Relaxed structures from a DFT study of RuCp2 adsorbed on bare Ni(111)

They can include metastable forms and reference structures, such as a clean host or a free molecule. Learned potentials proposed many of the starting structures, and made any amorphous part.

A slab (C10H10Ni64Ru, net moment 50.1 μB), relaxed in r2SCAN+rVV10 with the first 32 atoms held:
85
Lattice="9.8011 0 0 -4.9006 8.488 0 0 0 27" pbc="T T F"
Ni 0 1.415 5
Ni 2.45 1.415 5
Ni 4.901 1.415 5
Ni 7.351 1.415 5
Ni -1.225 3.537 5
Ni 1.225 3.537 5
Ni 3.675 3.537 5
Ni 6.126 3.537 5
Ni -2.45 5.659 5
Ni 0 5.659 5
Ni 2.45 5.659 5
Ni 4.901 5.659 5
Ni -3.675 7.781 5
Ni -1.225 7.781 5
Ni 1.225 7.781 5
Ni 3.675 7.781 5
Ni 1.225 0.707 7.001
Ni 3.675 0.707 7.001
Ni 6.126 0.707 7.001
Ni 8.576 0.707 7.001
Ni 0 2.829 7.001
Ni 2.45 2.829 7.001
Ni 4.901 2.829 7.001
Ni 7.351 2.829 7.001
Ni -1.225 4.951 7.001
Ni 1.225 4.951 7.001
Ni 3.675 4.951 7.001
Ni 6.126 4.951 7.001
Ni -2.45 7.073 7.001
Ni 0 7.073 7.001
Ni 2.45 7.073 7.001
Ni 4.901 7.073 7.001
Ni -1.216 2.112 8.999
Ni 1.237 2.116 8.984
Ni 3.692 2.111 8.998
Ni 6.139 2.114 9.009
Ni -2.442 4.234 8.998
Ni 0.011 4.236 8.987
Ni 2.463 4.236 8.987
Ni 4.918 4.235 8.998
Ni -3.663 6.359 8.989
Ni -1.211 6.358 8.983
Ni 1.237 6.36 8.986
Ni 3.686 6.358 8.983
Ni -4.888 8.481 8.989
Ni -2.438 8.48 8.989
Ni 0.012 8.485 8.998
Ni 2.463 8.485 8.999
Ni 0.034 1.4 10.968
Ni 2.459 1.399 10.969
Ni 4.906 1.395 11.009
Ni 7.386 1.394 11.012
Ni -1.191 3.534 10.963
Ni 1.245 3.525 10.976
Ni 3.681 3.533 10.961
Ni 6.145 3.542 11.009
Ni 0.02 5.647 10.975
Ni 2.47 5.647 10.976
Ni -2.428 5.66 10.97
Ni 4.918 5.658 10.969
Ni -3.655 7.769 10.979
Ni -1.215 7.76 10.97
Ni 1.244 7.752 10.962
Ni 3.705 7.758 10.968
C 5.898 0.908 13.636
H 8.148 0.919 13.626
C 7.22 1.473 13.616
C 7.089 2.904 13.632
H -1.898 3.615 13.634
H 0.758 8.342 13.641
H 3.877 1.893 13.7
C 4.952 1.988 13.663
C 5.689 3.224 13.661
H 5.263 4.215 13.697
Ru 6.204 2.083 15.446
C 5.975 0.88 17.248
H 8.214 0.908 17.206
C 7.283 1.453 17.231
C 7.144 2.874 17.245
H -1.851 3.591 17.235
H 0.844 8.314 17.241
H 3.953 1.842 17.288
C 5.026 1.948 17.274
C 5.748 3.18 17.272
H 5.315 4.168 17.285

A slab (C10H10Ni64Ru, net moment 49.2 μB), relaxed in r2SCAN+rVV10 with the first 32 atoms held:
85
Lattice="9.8011 0 0 -4.9006 8.488 0 0 0 27" pbc="T T F"
Ni 0 1.415 5
Ni 2.45 1.415 5
Ni 4.901 1.415 5
Ni 7.351 1.415 5
Ni -1.225 3.537 5
Ni 1.225 3.537 5
Ni 3.675 3.537 5
Ni 6.126 3.537 5
Ni -2.45 5.659 5
Ni 0 5.659 5
Ni 2.45 5.659 5
Ni 4.901 5.659 5
Ni -3.675 7.781 5
Ni -1.225 7.781 5
Ni 1.225 7.781 5
Ni 3.675 7.781 5
Ni 1.225 0.707 7.001
Ni 3.675 0.707 7.001
Ni 6.126 0.707 7.001
Ni 8.576 0.707 7.001
Ni 0 2.829 7.001
Ni 2.45 2.829 7.001
Ni 4.901 2.829 7.001
Ni 7.351 2.829 7.001
Ni -1.225 4.951 7.001
Ni 1.225 4.951 7.001
Ni 3.675 4.951 7.001
Ni 6.126 4.951 7.001
Ni -2.45 7.073 7.001
Ni 0 7.073 7.001
Ni 2.45 7.073 7.001
Ni 4.901 7.073 7.001
Ni 0.009 0.009 8.989
Ni 2.456 0.006 8.995
Ni 7.365 0.006 8.99
Ni -1.209 2.134 9.016
Ni 1.228 2.12 9.027
Ni 3.673 2.114 8.995
Ni 6.141 2.116 8.978
Ni -2.43 4.232 9.007
Ni -0.003 4.223 9.016
Ni 2.447 4.232 8.988
Ni 4.92 4.228 8.995
Ni -3.652 6.357 8.995
Ni -1.212 6.355 8.978
Ni 1.227 6.351 8.99
Ni 3.687 6.359 8.979
Ni 0.008 8.483 8.965
Ni 4.917 1.376 10.933
Ni 3.687 3.551 10.937
Ni -3.682 7.765 10.939
Ni -1.183 7.786 10.933
Ni 0.003 1.388 11.029
Ni 7.361 1.36 10.972
Ni 1.251 3.549 11.027
Ni 6.097 3.483 10.995
Ni -2.419 5.711 10.994
Ni 0.053 5.677 10.973
Ni 2.474 5.66 10.97
Ni 4.899 5.66 10.956
Ni 1.245 7.77 10.97
Ni 3.687 7.76 10.971
Ni 2.444 1.418 11.057
Ni -1.218 3.533 11.119
H 3.13 1.017 12.613
C 7.3 3.426 12.68
H 6.161 3.514 12.744
C -1.767 4.702 12.675
H -2.417 5.643 12.74
C 2.351 1.478 13.284
Ru 0.351 2.637 13.339
C 7.921 2.597 13.738
H 3.244 3.492 13.686
C -0.735 4.588 13.731
H -3.849 8.198 13.732
C 1.377 0.706 13.993
C 2.543 2.719 13.969
H 7.482 1.667 14.077
H -0.15 5.437 14.062
C -1.093 3.472 14.558
C 0.954 1.48 15.101
C 1.673 2.722 15.086
H -0.886 3.358 15.614
H 0.221 1.18 15.835
H 1.577 3.521 15.806

A slab (C10H10Ni64Ru, net moment 49.4 μB), relaxed in r2SCAN+rVV10 with the first 32 atoms held:
85
Lattice="9.8011 0 0 -4.9006 8.488 0 0 0 27" pbc="T T F"
Ni 0 1.415 5
Ni 2.45 1.415 5
Ni 4.901 1.415 5
Ni 7.351 1.415 5
Ni -1.225 3.537 5
Ni 1.225 3.537 5
Ni 3.675 3.537 5
Ni 6.126 3.537 5
Ni -2.45 5.659 5
Ni 0 5.659 5
Ni 2.45 5.659 5
Ni 4.901 5.659 5
Ni -3.675 7.781 5
Ni -1.225 7.781 5
Ni 1.225 7.781 5
Ni 3.675 7.781 5
Ni 1.225 0.707 7.001
Ni 3.675 0.707 7.001
Ni 6.126 0.707 7.001
Ni 8.576 0.707 7.001
Ni 0 2.829 7.001
Ni 2.45 2.829 7.001
Ni 4.901 2.829 7.001
Ni 7.351 2.829 7.001
Ni -1.225 4.951 7.001
Ni 1.225 4.951 7.001
Ni 3.675 4.951 7.001
Ni 6.126 4.951 7.001
Ni -2.45 7.073 7.001
Ni 0 7.073 7.001
Ni 2.45 7.073 7.001
Ni 4.901 7.073 7.001
Ni 0.01 -0.001 8.986
Ni -1.215 2.124 9.029
Ni 1.235 2.114 8.989
Ni 3.687 2.113 8.979
Ni 6.147 2.11 9.001
Ni -2.425 4.229 9.004
Ni -0.004 4.243 9.028
Ni 2.458 4.238 8.981
Ni 4.924 4.233 8.99
Ni -3.654 6.356 8.986
Ni -1.204 6.359 8.985
Ni 1.224 6.351 8.99
Ni 3.683 6.359 8.974
Ni -2.426 8.472 8.992
Ni 0.016 8.475 8.973
Ni 2.456 8.482 9.005
Ni 4.9 1.416 10.947
Ni -2.475 5.667 10.944
Ni 3.716 7.747 10.946
Ni 0.038 1.381 10.98
Ni 2.475 1.399 10.969
Ni 7.379 1.414 11.031
Ni 1.291 3.505 10.954
Ni 3.706 3.521 10.972
Ni 6.127 3.526 10.984
Ni 2.502 5.641 10.955
Ni 4.916 5.645 10.974
Ni -3.658 7.771 10.969
Ni -1.214 7.791 10.985
Ni 1.246 7.754 10.955
Ni -1.198 3.514 11.136
Ni 0.021 5.618 11.086
H 0.043 7.127 11.921
H 6.891 0.558 12.68
C -0.561 4.591 12.677
H 1.312 3.45 13.266
H -2.468 5.667 13.266
C 7.201 1.098 13.59
C 0.415 3.98 13.574
C -1.571 5.138 13.576
H 9.177 0.155 14.035
H 5.408 2.361 14.016
Ru -1.49 3.001 14.056
C 8.372 0.804 14.348
C 6.365 1.978 14.338
C 0.062 4.238 14.925
C -1.171 4.959 14.925
C 8.248 1.485 15.594
C 7.01 2.209 15.588
H 0.619 3.932 15.798
H -1.711 5.293 15.799
H -0.838 1.462 16.402
H 6.634 2.825 16.39

A slab (C10H10Ni64Ru, net moment 49.3 μB), relaxed in r2SCAN+rVV10 with the first 32 atoms held:
85
Lattice="9.8011 0 0 -4.9006 8.488 0 0 0 27" pbc="T T F"
Ni 0 1.415 5
Ni 2.45 1.415 5
Ni 4.901 1.415 5
Ni 7.351 1.415 5
Ni -1.225 3.537 5
Ni 1.225 3.537 5
Ni 3.675 3.537 5
Ni 6.126 3.537 5
Ni -2.45 5.659 5
Ni 0 5.659 5
Ni 2.45 5.659 5
Ni 4.901 5.659 5
Ni -3.675 7.781 5
Ni -1.225 7.781 5
Ni 1.225 7.781 5
Ni 3.675 7.781 5
Ni 1.225 0.707 7.001
Ni 3.675 0.707 7.001
Ni 6.126 0.707 7.001
Ni 8.576 0.707 7.001
Ni 0 2.829 7.001
Ni 2.45 2.829 7.001
Ni 4.901 2.829 7.001
Ni 7.351 2.829 7.001
Ni -1.225 4.951 7.001
Ni 1.225 4.951 7.001
Ni 3.675 4.951 7.001
Ni 6.126 4.951 7.001
Ni -2.45 7.073 7.001
Ni 0 7.073 7.001
Ni 2.45 7.073 7.001
Ni 4.901 7.073 7.001
Ni -1.212 2.124 8.986
Ni 1.236 2.132 8.991
Ni 3.686 2.117 8.979
Ni 6.14 2.126 8.989
Ni 0.015 4.247 8.986
Ni 2.458 4.243 8.973
Ni 4.912 4.247 9.001
Ni -2.437 4.255 9.008
Ni -1.216 6.342 9.026
Ni -3.656 6.353 9.023
Ni 1.224 6.35 8.991
Ni 3.685 6.35 9.003
Ni -4.883 8.476 8.987
Ni -2.44 8.479 8.989
Ni 0.01 8.477 8.98
Ni 2.459 8.477 8.974
Ni -1.21 3.48 10.945
Ni 3.685 7.798 10.945
Ni 0.02 1.401 10.969
Ni 2.47 1.413 10.969
Ni 4.922 1.416 10.971
Ni 7.365 1.401 10.97
Ni 1.26 3.508 10.986
Ni 3.697 3.507 10.952
Ni 6.134 3.512 10.984
Ni 4.933 5.65 11.021
Ni 2.46 5.653 10.954
Ni -3.667 7.797 10.981
Ni -1.203 7.822 10.951
Ni 1.254 7.798 10.954
Ni -2.442 5.669 11.14
Ni -0.004 5.658 11.09
H 1.306 4.942 11.922
C -1.192 5.641 12.674
H 3.958 5.684 12.72
H -1.303 3.452 13.26
H -1.147 7.832 13.269
C -1.263 4.492 13.572
C 4.569 5.723 13.633
C -1.179 6.79 13.575
H 4.797 7.923 13.954
Ru -3.021 5.707 14.069
H 4.727 3.563 14.174
C 4.938 6.917 14.321
C 4.899 4.596 14.438
C -1.188 4.923 14.921
C -1.138 6.35 14.924
C 5.472 6.527 15.582
C 5.45 5.095 15.655
H -1.188 4.286 15.794
H -1.09 6.982 15.799
H -3.966 7.194 16.351
H 5.793 4.499 16.487

A slab (C10H10Ni64Ru, net moment 39.5 μB), relaxed in rev-vdW-DF2 with the first 32 atoms held:
85
Lattice="9.8913 0 0 -4.9457 8.5661 0 0 0 27.2484" pbc="T T F"
Ni 0 1.428 5.046
Ni 2.472 1.428 5.046
Ni 4.946 1.428 5.046
Ni 7.419 1.428 5.046
Ni -1.236 3.57 5.046
Ni 1.236 3.57 5.046
Ni 3.709 3.57 5.046
Ni 6.182 3.57 5.046
Ni -2.473 5.711 5.046
Ni 0 5.711 5.046
Ni 2.473 5.711 5.046
Ni 4.946 5.711 5.046
Ni -3.709 7.853 5.046
Ni -1.236 7.853 5.046
Ni 1.236 7.853 5.046
Ni 3.709 7.853 5.046
Ni 1.236 0.714 7.065
Ni 3.709 0.714 7.065
Ni 6.182 0.714 7.065
Ni 8.655 0.714 7.065
Ni 0 2.855 7.065
Ni 2.472 2.855 7.065
Ni 4.946 2.855 7.065
Ni 7.419 2.855 7.065
Ni -1.236 4.997 7.065
Ni 1.236 4.997 7.065
Ni 3.709 4.997 7.065
Ni 6.182 4.997 7.065
Ni -2.473 7.138 7.065
Ni 0 7.138 7.065
Ni 2.473 7.138 7.065
Ni 4.946 7.138 7.065
Ni 4.95 0.001 9.08
Ni 7.423 0.002 9.081
Ni 1.241 2.141 9.075
Ni 3.716 2.137 9.081
Ni 6.187 2.14 9.093
Ni 8.656 2.136 9.081
Ni 0.004 4.28 9.075
Ni 2.478 4.28 9.076
Ni 4.954 4.278 9.082
Ni 7.419 4.278 9.081
Ni -3.705 6.422 9.076
Ni -1.23 6.42 9.074
Ni 1.241 6.421 9.074
Ni 3.711 6.421 9.074
Ni -4.941 8.563 9.076
Ni -2.469 8.563 9.077
Ni 0.014 1.421 11.07
Ni 2.47 1.422 11.072
Ni 4.939 1.417 11.094
Ni 7.434 1.416 11.1
Ni -1.221 3.57 11.063
Ni 1.241 3.566 11.077
Ni 3.704 3.57 11.066
Ni 6.186 3.582 11.103
Ni -2.466 5.717 11.068
Ni 0.005 5.707 11.077
Ni 2.477 5.707 11.077
Ni 4.947 5.717 11.07
Ni -3.704 7.849 11.08
Ni -1.237 7.844 11.071
Ni 1.241 7.837 11.062
Ni 3.72 7.843 11.07
C 6.871 1.16 13.834
C 7.415 2.495 13.807
H -1.42 2.756 13.79
C 6.313 3.425 13.808
H 6.394 4.51 13.815
H 7.443 0.235 13.852
H 4.733 0.435 13.899
C 5.434 1.266 13.863
C 5.09 2.664 13.851
H 4.082 3.076 13.864
Ru 6.264 2.229 15.644
C 7.491 2.545 17.424
H -1.345 2.803 17.398
C 6.397 3.471 17.437
H 6.479 4.555 17.422
H 7.52 0.293 17.458
H 4.818 0.495 17.52
C 6.948 1.218 17.456
C 5.519 1.325 17.489
C 5.178 2.718 17.477
H 4.173 3.13 17.498

A slab (C10H10Ni64Ru, net moment 39.7 μB), relaxed in vdW-DF2 with the first 32 atoms held:
85
Lattice="10.2343 0 0 -5.1172 8.8632 0 0 0 28.1934" pbc="T T F"
Ni 0 1.478 5.221
Ni 2.558 1.478 5.221
Ni 5.118 1.478 5.221
Ni 7.676 1.478 5.221
Ni -1.279 3.693 5.221
Ni 1.279 3.693 5.221
Ni 3.837 3.693 5.221
Ni 6.397 3.693 5.221
Ni -2.558 5.909 5.221
Ni 0 5.909 5.221
Ni 2.558 5.909 5.221
Ni 5.118 5.909 5.221
Ni -3.837 8.125 5.221
Ni -1.279 8.125 5.221
Ni 1.279 8.125 5.221
Ni 3.837 8.125 5.221
Ni 1.279 0.738 7.31
Ni 3.837 0.738 7.31
Ni 6.397 0.738 7.31
Ni 8.955 0.738 7.31
Ni 0 2.954 7.31
Ni 2.558 2.954 7.31
Ni 5.118 2.954 7.31
Ni 7.676 2.954 7.31
Ni -1.279 5.17 7.31
Ni 1.279 5.17 7.31
Ni 3.837 5.17 7.31
Ni 6.397 5.17 7.31
Ni -2.558 7.386 7.31
Ni 0 7.386 7.31
Ni 2.558 7.386 7.31
Ni 5.118 7.386 7.31
Ni 0 0 9.393
Ni 2.558 0 9.394
Ni 5.117 0 9.392
Ni 7.675 0 9.393
Ni -1.28 2.215 9.393
Ni 1.279 2.216 9.393
Ni 3.837 2.216 9.393
Ni 6.396 2.216 9.396
Ni -2.559 4.431 9.393
Ni 0 4.431 9.393
Ni 2.558 4.432 9.392
Ni 5.117 4.431 9.393
Ni -3.838 6.647 9.394
Ni -1.279 6.647 9.393
Ni 1.279 6.646 9.392
Ni 3.837 6.647 9.392
Ni 0.001 1.477 11.461
Ni 2.553 1.478 11.462
Ni 5.109 1.476 11.46
Ni 7.678 1.474 11.462
Ni -1.279 3.695 11.458
Ni 1.276 3.694 11.464
Ni 3.831 3.696 11.458
Ni 6.393 3.701 11.461
Ni -2.561 5.913 11.461
Ni -0.003 5.91 11.464
Ni 2.556 5.91 11.464
Ni 5.113 5.913 11.461
Ni -3.841 8.126 11.465
Ni -1.284 8.124 11.461
Ni 1.276 8.122 11.456
Ni 3.837 8.123 11.461
H 5.397 0.163 14.805
H 8.075 0.552 14.78
C 5.899 1.118 14.818
C 7.322 1.324 14.802
C 5.263 2.408 14.826
H 4.2 2.59 14.819
C 7.566 2.742 14.803
H -1.701 3.219 14.776
C 6.293 3.411 14.815
H 6.138 4.479 14.804
Ru 6.488 2.197 16.706
H 5.429 0.161 18.616
H 8.104 0.54 18.593
C 5.933 1.114 18.602
C 7.355 1.315 18.59
C 5.303 2.404 18.61
H 4.241 2.59 18.632
C 7.603 2.729 18.59
H -1.662 3.202 18.595
C 6.335 3.402 18.603
H 6.184 4.47 18.618

A slab (C10H10Ni64Ru, net moment 38.8 μB), relaxed in rev-vdW-DF2 with the first 32 atoms held:
85
Lattice="9.8913 0 0 -4.9457 8.5661 0 0 0 27.2484" pbc="T T F"
Ni 0 1.428 5.046
Ni 2.472 1.428 5.046
Ni 4.946 1.428 5.046
Ni 7.419 1.428 5.046
Ni -1.236 3.57 5.046
Ni 1.236 3.57 5.046
Ni 3.709 3.57 5.046
Ni 6.182 3.57 5.046
Ni -2.473 5.711 5.046
Ni 0 5.711 5.046
Ni 2.473 5.711 5.046
Ni 4.946 5.711 5.046
Ni -3.709 7.853 5.046
Ni -1.236 7.853 5.046
Ni 1.236 7.853 5.046
Ni 3.709 7.853 5.046
Ni 1.236 0.714 7.065
Ni 3.709 0.714 7.065
Ni 6.182 0.714 7.065
Ni 8.655 0.714 7.065
Ni 0 2.855 7.065
Ni 2.472 2.855 7.065
Ni 4.946 2.855 7.065
Ni 7.419 2.855 7.065
Ni -1.236 4.997 7.065
Ni 1.236 4.997 7.065
Ni 3.709 4.997 7.065
Ni 6.182 4.997 7.065
Ni -2.473 7.138 7.065
Ni 0 7.138 7.065
Ni 2.473 7.138 7.065
Ni 4.946 7.138 7.065
Ni -1.231 2.139 9.064
Ni 1.239 2.146 9.078
Ni 3.715 2.136 9.068
Ni 6.191 2.147 9.078
Ni -2.472 4.298 9.095
Ni 0.007 4.29 9.079
Ni 2.478 4.282 9.065
Ni 4.954 4.287 9.079
Ni -3.692 6.415 9.11
Ni -1.24 6.404 9.115
Ni 1.225 6.416 9.086
Ni 3.719 6.414 9.086
Ni -4.936 8.557 9.072
Ni -2.471 8.562 9.069
Ni 0.005 8.561 9.063
Ni 2.476 8.557 9.064
Ni -1.234 3.518 11.027
Ni -1.226 7.894 11.037
Ni 0.009 1.42 11.069
Ni 2.479 1.43 11.07
Ni 4.955 1.431 11.072
Ni 7.423 1.417 11.071
Ni 1.256 3.547 11.09
Ni 3.721 3.549 11.052
Ni 6.183 3.553 11.082
Ni 2.478 5.712 11.069
Ni 4.969 5.709 11.103
Ni -3.712 7.87 11.079
Ni 1.251 7.871 11.059
Ni 3.708 7.865 11.052
Ni -0.018 5.718 11.211
Ni -2.474 5.717 11.28
H 1.312 4.977 12.016
C -1.224 5.711 12.801
H 4.013 5.805 12.912
H -1.26 3.506 13.375
H -1.24 7.91 13.402
C -1.251 4.55 13.696
C -1.236 6.862 13.71
C 4.614 5.759 13.835
H 4.788 3.547 14.181
Ru -3.044 5.71 14.223
H 4.858 7.933 14.336
C 4.968 4.561 14.532
C 5.004 6.892 14.614
C -1.171 4.98 15.05
C -1.163 6.414 15.059
C 5.547 4.954 15.779
C 5.57 6.393 15.83
H -1.131 4.335 15.926
H -1.118 7.048 15.943
H 5.904 4.283 16.557
H -3.943 6.996 16.653

A slab (C10H10Ni64Ru, net moment 39.2 μB), relaxed in vdW-DF2 with the first 32 atoms held:
85
Lattice="10.2343 0 0 -5.1172 8.8632 0 0 0 28.1934" pbc="T T F"
Ni 0 1.478 5.221
Ni 2.558 1.478 5.221
Ni 5.118 1.478 5.221
Ni 7.676 1.478 5.221
Ni -1.279 3.693 5.221
Ni 1.279 3.693 5.221
Ni 3.837 3.693 5.221
Ni 6.397 3.693 5.221
Ni -2.558 5.909 5.221
Ni 0 5.909 5.221
Ni 2.558 5.909 5.221
Ni 5.118 5.909 5.221
Ni -3.837 8.125 5.221
Ni -1.279 8.125 5.221
Ni 1.279 8.125 5.221
Ni 3.837 8.125 5.221
Ni 1.279 0.738 7.31
Ni 3.837 0.738 7.31
Ni 6.397 0.738 7.31
Ni 8.955 0.738 7.31
Ni 0 2.954 7.31
Ni 2.558 2.954 7.31
Ni 5.118 2.954 7.31
Ni 7.676 2.954 7.31
Ni -1.279 5.17 7.31
Ni 1.279 5.17 7.31
Ni 3.837 5.17 7.31
Ni 6.397 5.17 7.31
Ni -2.558 7.386 7.31
Ni 0 7.386 7.31
Ni 2.558 7.386 7.31
Ni 5.118 7.386 7.31
Ni 2.555 0 9.376
Ni -1.277 2.215 9.373
Ni 1.277 2.227 9.393
Ni 3.84 2.215 9.383
Ni 6.404 2.223 9.388
Ni 0.004 4.444 9.397
Ni 2.56 4.434 9.384
Ni 5.122 4.436 9.382
Ni -2.559 4.455 9.411
Ni -3.813 6.637 9.426
Ni -1.283 6.626 9.444
Ni 1.259 6.635 9.416
Ni 3.837 6.638 9.399
Ni -5.112 8.854 9.384
Ni 0.004 8.86 9.372
Ni 2.559 8.854 9.378
Ni -1.289 3.631 11.395
Ni 3.856 3.684 11.442
Ni 5.132 5.911 11.443
Ni 3.833 8.132 11.444
Ni -1.275 8.194 11.402
Ni 1.288 8.155 11.44
Ni 0.003 1.47 11.45
Ni 2.557 1.492 11.451
Ni 5.124 1.494 11.454
Ni 7.675 1.468 11.452
Ni 1.293 3.674 11.482
Ni 6.391 3.69 11.453
Ni 2.565 5.92 11.477
Ni -3.849 8.148 11.455
Ni -2.556 5.942 11.738
Ni -0.047 5.922 11.658
H 1.353 5.147 12.379
C -1.36 5.911 13.355
H 4.402 5.915 13.769
H -1.133 8.095 13.94
H -1.455 3.723 13.951
C -1.157 7.059 14.247
C -1.326 4.752 14.253
C 4.92 6.048 14.707
H 5.185 8.274 14.814
Ru -3.017 6.047 15.012
C 5.329 7.305 15.266
H 5.093 3.95 15.467
C 5.278 5.002 15.613
C -1.027 5.173 15.583
C -0.923 6.604 15.58
H -0.902 4.53 16.44
H -0.701 7.226 16.433
C 5.92 7.038 16.544
C 5.895 5.613 16.757
H -3.927 7.774 17.23
H 6.256 5.099 17.634
